Relaxed structures from a DFT study of an O vacancy near the interface of SiO2 on Si0.5Ge0.5(001) strained to Si

They can include metastable forms and reference structures, such as a clean host or a free molecule. Learned potentials proposed many of the starting structures, and made any amorphous part.

A periodic cell (Ge88H12O137Si178), relaxed in HSE06:
415
Lattice="10.8886 10.8886 0 -10.8886 10.8886 0 0.5626 0.159 30.5215" pbc="T T T"
O -8.058 8.14 0.134
O 2.852 8.144 0.13
O -2.526 2.661 0.258
O -2.546 13.547 0.274
Si 1.692 7.061 0.584
Si -6.986 9.293 0.637
Si 3.907 9.319 0.615
Si -6.487 15.017 0.634
Si 4.378 15.036 0.585
Si 1.667 17.938 0.563
Si -1.755 9.105 0.718
Si -9.572 12.094 0.715
Si 1.244 12.15 0.651
Si -1.757 19.985 0.729
Si -1.447 3.765 0.84
Si -3.392 7.333 0.756
Si -3.625 12.415 0.794
Si 7.267 12.422 0.753
Si -3.406 18.227 0.763
Si -1.488 14.667 0.865
Si 2.809 5.388 1.872
Ge -5.281 8.205 1.932
Ge 0.119 8.212 1.946
Ge 5.598 8.226 1.932
Si 2.795 16.276 1.856
Ge 0.113 19.09 1.949
Si -2.587 5.48 1.995
Si -8.097 10.845 2.026
Si 2.73 10.863 1.959
Ge 5.682 13.67 2.015
Si -2.613 16.38 2.021
Si -2.608 10.803 2.121
Si 8.273 10.811 2.103
Ge -5.194 13.662 2.071
Ge 0.104 2.612 2.171
Ge 0.078 13.515 2.178
Ge 4.197 6.764 3.31
Ge 4.164 12.265 3.318
Ge 4.19 17.641 3.303
Si -3.898 4.138 3.447
Si 1.533 4.067 3.383
Ge -1.192 6.782 3.424
Si -9.424 9.518 3.427
Si 1.465 9.533 3.417
Ge -6.695 12.257 3.376
Si 1.525 14.96 3.377
Ge -1.196 17.672 3.434
Si -4.02 9.533 3.47
Si 6.868 9.546 3.466
Si -3.897 15.035 3.486
Ge -1.282 12.146 3.569
Ge 9.609 12.144 3.555
Si -8.029 8.159 4.747
Si 2.858 8.171 4.743
Si -2.592 2.756 4.842
Ge 0.169 5.384 4.836
Si -2.598 8.181 4.794
Ge 5.505 10.897 4.834
Si -8.021 13.643 4.801
Si 2.867 13.644 4.783
Ge -5.348 16.323 4.839
Ge 0.166 16.273 4.84
Ge 5.547 16.311 4.82
Si -2.602 19.078 4.795
Ge 0.136 10.795 4.925
Ge -5.359 10.882 4.865
Si -2.588 13.645 4.864
Ge 0.131 21.68 4.921
Si -1.239 4.061 6.237
Ge -3.926 6.806 6.22
Ge 1.559 6.8 6.213
Si -6.744 9.502 6.21
Si 4.145 9.513 6.203
Ge -9.356 12.25 6.227
Ge 1.539 12.256 6.224
Ge 6.939 12.268 6.232
Si -6.711 14.971 6.237
Si -1.232 14.951 6.249
Si 4.181 14.967 6.223
Ge -3.924 17.704 6.229
Ge 1.559 17.683 6.217
Si -1.291 9.479 6.267
Ge -3.938 12.266 6.254
Si -1.294 20.37 6.27
Si -2.588 5.398 7.617
Ge -5.325 8.204 7.626
Ge 0.135 8.16 7.632
Ge 5.562 8.215 7.627
Si -8.05 10.842 7.63
Si 2.84 10.847 7.629
Si 8.275 10.862 7.641
Ge 5.57 13.656 7.645
Si -2.586 16.29 7.622
Si 2.868 16.3 7.647
Ge 0.135 19.049 7.632
Ge 0.139 2.736 7.655
Si 2.863 5.417 7.651
Si -2.603 10.857 7.651
Ge 0.147 13.624 7.66
Ge -5.318 13.656 7.652
Si 1.535 4.069 9.046
Ge -1.248 6.764 9.032
Si -3.948 9.536 9.047
Si 1.505 9.517 9.034
Ge -6.715 12.244 9.017
Ge 4.175 12.248 9.018
Si -3.907 14.974 9.049
Si 1.543 14.958 9.05
Si 6.978 14.973 9.046
Ge -1.244 17.654 9.036
Si 1.505 20.402 9.036
Ge 4.196 6.814 9.063
Si 6.942 9.542 9.05
Ge -1.262 12.238 9.069
Ge 9.618 12.239 9.065
Ge 4.197 17.695 9.064
Si 2.877 2.741 10.447
Si -2.599 8.166 10.399
Si 8.295 8.17 10.401
Ge -5.334 10.891 10.446
Ge 5.553 10.894 10.448
Ge 0.145 5.382 10.451
Si 2.84 8.21 10.457
Ge 0.14 10.839 10.467
Si -2.593 13.643 10.478
Si 2.881 13.633 10.453
Si 8.29 13.644 10.477
Ge -5.279 16.308 10.461
Ge 0.151 16.272 10.454
Ge 5.609 16.304 10.465
Si 2.843 19.094 10.458
Ge 0.136 21.727 10.463
Si -1.294 9.484 11.808
Si 9.604 9.483 11.815
Si -6.727 9.576 11.849
Si 4.16 9.578 11.85
Si -1.235 4.071 11.876
Si 4.221 4.074 11.851
Ge -3.885 6.808 11.873
Ge 1.536 6.775 11.855
Ge -9.329 12.233 11.851
Ge 1.561 12.237 11.854
Ge -3.976 12.287 11.884
Ge 6.909 12.291 11.888
Si -1.229 14.96 11.877
Si 4.222 14.966 11.863
Ge -3.882 17.698 11.871
Ge 1.543 17.661 11.863
Ge 0.174 2.725 13.249
Ge 0.063 8.123 13.213
Ge -5.314 8.246 13.196
Ge 5.574 8.244 13.191
Si -2.657 10.803 13.179
Si 8.23 10.803 13.174
Ge 0.08 19.014 13.224
Si -2.546 5.415 13.292
Si 2.919 5.407 13.255
Si -8.019 10.887 13.328
Si 2.867 10.889 13.328
Ge 0.179 13.617 13.255
Si -2.54 16.306 13.289
Si 2.924 16.299 13.272
Ge -5.336 13.689 13.372
Ge 5.549 13.688 13.383
Ge -1.274 12.141 14.506
Ge 9.614 12.136 14.502
Si 1.593 4.064 14.637
Ge 4.264 6.851 14.626
Si 1.461 9.45 14.555
Ge 4.269 17.751 14.644
Si 1.483 20.334 14.576
Si -3.975 9.537 14.662
Si 6.913 9.537 14.655
Si -3.868 15.039 14.734
Si 1.598 14.952 14.652
Si 7.018 15.039 14.743
Ge -1.251 6.784 14.764
Ge -6.721 12.29 14.828
Ge 4.163 12.286 14.838
Ge -1.243 17.672 14.764
Si 0.052 10.725 15.868
Si 0.06 21.617 15.864
Si 2.802 8.171 15.969
Si 8.377 13.546 15.953
Si -2.505 13.559 15.956
Si 2.838 19.082 16.017
Ge 0.252 5.381 16.07
Ge -5.065 5.721 16.136
Ge 5.824 5.719 16.12
Si -2.64 8.236 16.086
Si 8.258 8.243 16.075
Ge 0.263 16.279 16.081
Si 3.014 3.001 16.221
Ge -5.254 10.897 16.171
Ge 5.625 10.879 16.173
Si 3.007 13.878 16.243
O 1.087 0.892 16.582
O 1.075 11.764 16.61
Si -0.807 3.613 17.226
Si -0.799 14.508 17.233
Si 4.236 4.606 17.36
Si 1.832 6.577 17.384
Si -6.859 9.634 17.415
Si 3.986 9.599 17.361
Si -1.458 9.756 17.357
Si 9.441 9.756 17.357
Si -3.561 12.072 17.41
Si 7.324 12.056 17.408
Si 4.237 15.488 17.37
Si 1.848 17.473 17.399
Si 0.805 2.013 17.717
O 2.294 2.668 17.71
Si 0.792 12.89 17.739
O 2.285 13.539 17.731
Ge -3.939 7.191 17.806
Ge 6.95 7.191 17.775
O 3.073 5.641 17.903
O -2.465 10.946 17.897
O 8.425 10.938 17.899
O 3.076 16.521 17.919
H 3.076 10.56 18.041
H -7.784 10.602 18.065
H -1.241 4.024 18.572
O -5.87 14.862 18.639
H -1.24 14.91 18.579
O 5.033 14.863 18.646
O 1.107 7.21 18.694
O -0.895 8.955 18.673
O -4.07 12.915 18.712
O 6.827 12.912 18.704
O 1.123 18.101 18.712
O -0.882 19.844 18.672
Si 5.344 8.557 18.897
O 0.335 1.231 19.049
Si -5.483 8.609 18.966
O 0.293 12.117 19.072
O -3.323 4.483 19.429
Si -0.24 7.682 19.437
Si -4.553 14.305 19.382
Si 6.346 14.296 19.386
O -3.332 15.379 19.401
O -1.273 17.304 19.449
Si -0.24 18.561 19.433
O -1.276 6.426 19.495
Si -2.853 16.922 19.643
Si -2.853 6.029 19.68
O 5.934 9.858 19.725
O -4.812 9.848 19.839
O 4.788 7.532 20.057
O -6.096 7.589 20.099
Si 0.081 1.246 20.639
Si 0.078 12.152 20.67
O 0.189 8.178 20.912
O -4.994 14.022 20.893
O 5.891 13.984 20.887
O 0.158 19.034 20.926
O 9.386 12.104 21.024
O -1.486 12.107 21.131
O 0.765 2.59 21.179
Si 5.665 10.417 21.225
O -10.155 10.771 21.233
O 0.739 13.53 21.151
O -3.097 17.216 21.233
O -3.113 6.312 21.271
Si -5.109 10.414 21.336
O 0.766 10.803 21.267
O 4.667 11.681 21.3
O -6.108 11.677 21.351
O 3.311 13.889 21.527
O -7.542 13.817 21.618
Si -6.265 7.705 21.708
Si 4.62 7.672 21.665
Si 4.755 13.235 21.746
O 7.074 10.915 21.806
Si -6.064 13.23 21.797
O 1.681 4.939 21.928
Si 0.125 9.453 21.899
O 1.652 15.903 21.876
Si 0.06 20.334 21.878
O 3.107 7.249 22.033
O -3.738 10.916 22.021
Si 1.856 3.321 22.106
O -5.843 9.211 22.147
O 4.981 9.205 22.064
O 9.375 9.738 22.131
Si 8.62 11.166 22.113
Si 1.834 14.285 22.052
O 3.093 18.216 22.057
O -1.436 9.737 22.228
Si -2.175 11.173 22.276
O -5.325 6.673 22.507
O 5.594 6.689 22.486
Si -3.831 6.112 22.715
Si -3.795 17.025 22.684
Si 2.363 17 22.83
Si 2.412 6.044 22.852
O -3.872 4.559 23.186
O -3.803 15.479 23.178
O 0.895 9.126 23.27
O -5.507 13.407 23.308
O 5.255 13.407 23.275
O 0.789 20.06 23.282
O 1.54 2.81 23.6
O 3.555 5.218 23.642
O 8.727 11.862 23.555
O 1.54 13.778 23.554
O 3.482 16.156 23.632
O -1.925 11.851 23.726
O -3.089 17.908 23.843
O -3.135 6.973 23.898
O 1.342 17.595 23.922
O 1.413 6.657 23.955
Si -4.543 14.403 24.147
Si 6.22 14.388 24.128
H 1.997 3.201 24.348
H 1.973 14.204 24.297
Si 0.736 8.034 24.446
Si 0.702 18.972 24.466
O -0.803 7.726 24.731
O -0.813 18.666 24.849
Si 8.098 12.099 25.013
O -3.49 13.515 24.995
O 7.22 13.456 24.985
Si 3.996 5.077 25.178
Si -2.236 7.226 25.218
Si -2.521 12.218 25.193
O -5.463 15.228 25.195
O 5.32 15.228 25.176
Si 3.922 16.022 25.169
Si -2.269 18.136 25.217
O 7.192 10.809 25.433
O -3.425 10.91 25.645
O 2.821 4.16 25.83
O 1.407 8.601 25.78
O 2.717 15.139 25.819
O 4.102 17.49 25.812
O 1.458 19.533 25.758
O 4.096 6.533 25.851
O -2.108 5.823 26.03
O 9.344 12.315 26.018
O -2.177 16.715 25.999
O -2.819 8.39 26.195
O 7.968 8.383 26.177
O 5.453 8.811 26.217
O -5.319 8.859 26.176
Si 6.884 9.559 26.425
H 2.858 10.582 26.391
H -8.051 10.674 26.366
Si -3.879 9.584 26.483
O 0.804 2.655 26.644
O 0.722 13.513 26.554
Si 4.577 7.637 26.93
Si -6.249 7.706 26.872
Si 2.176 9.407 26.946
Si -8.681 9.472 26.922
Si -0.841 13.045 26.871
Si -0.69 2.214 27.129
Si 2.073 3.533 27.117
Si 1.989 14.396 27.063
O -1.555 14.447 27.349
Si -1.917 16.032 27.443
O -1.472 3.598 27.474
Si -1.882 5.171 27.493
O -7.527 8.472 27.509
O 3.278 8.368 27.562
O 3.119 13.477 27.77
O 6.899 10.182 27.925
O -7.745 13.479 27.869
O -5.59 15.029 27.932
O 5.276 15.063 27.886
O 5.448 6.821 28.035
O -5.407 6.856 27.977
O -3.963 10.114 28.016
O -0.693 11.886 28.028
O 1.635 4.745 28.077
O 1.108 9.903 28.058
O 1.571 15.545 28.102
O 1.139 20.816 28.055
O -0.682 6.014 28.212
O 5.383 12.361 28.248
O -0.698 16.855 28.152
O -3.266 5.311 28.309
O 10.396 12.048 28.35
O -5.475 12.328 28.269
O -3.265 16.192 28.315
Si -6.294 13.694 28.538
Si 4.554 13.728 28.476
Si -4.841 16.314 28.601
Si 6.039 16.338 28.561
Si 0.066 10.764 28.948
Si -4.731 11.103 29.038
Si 6.148 11.137 28.992
Si 0.567 16.37 29.047
Si 0.606 5.503 29.058
Si 11.054 10.739 29.061
O -0.982 9.747 29.663
O 9.938 9.728 29.673
O 1.422 17.556 29.747
O 1.437 6.684 29.78
O -5.824 10.228 29.848
O 5.086 10.234 29.819
H -3.125 7.241 29.851
H -3.128 18.119 29.858
O -3.659 11.79 30.02
O 7.241 11.809 29.965
O 0.039 4.449 30.129
O -6.447 14.009 30.119
O 4.392 14.055 30.055
O 0.827 11.442 30.193
O -0.027 15.374 30.152
O -5.102 16.244 30.205
O 5.754 16.277 30.162
H 2.486 2.256 30.254
H 2.498 13.238 30.289
O -9.92 11.2 30.379
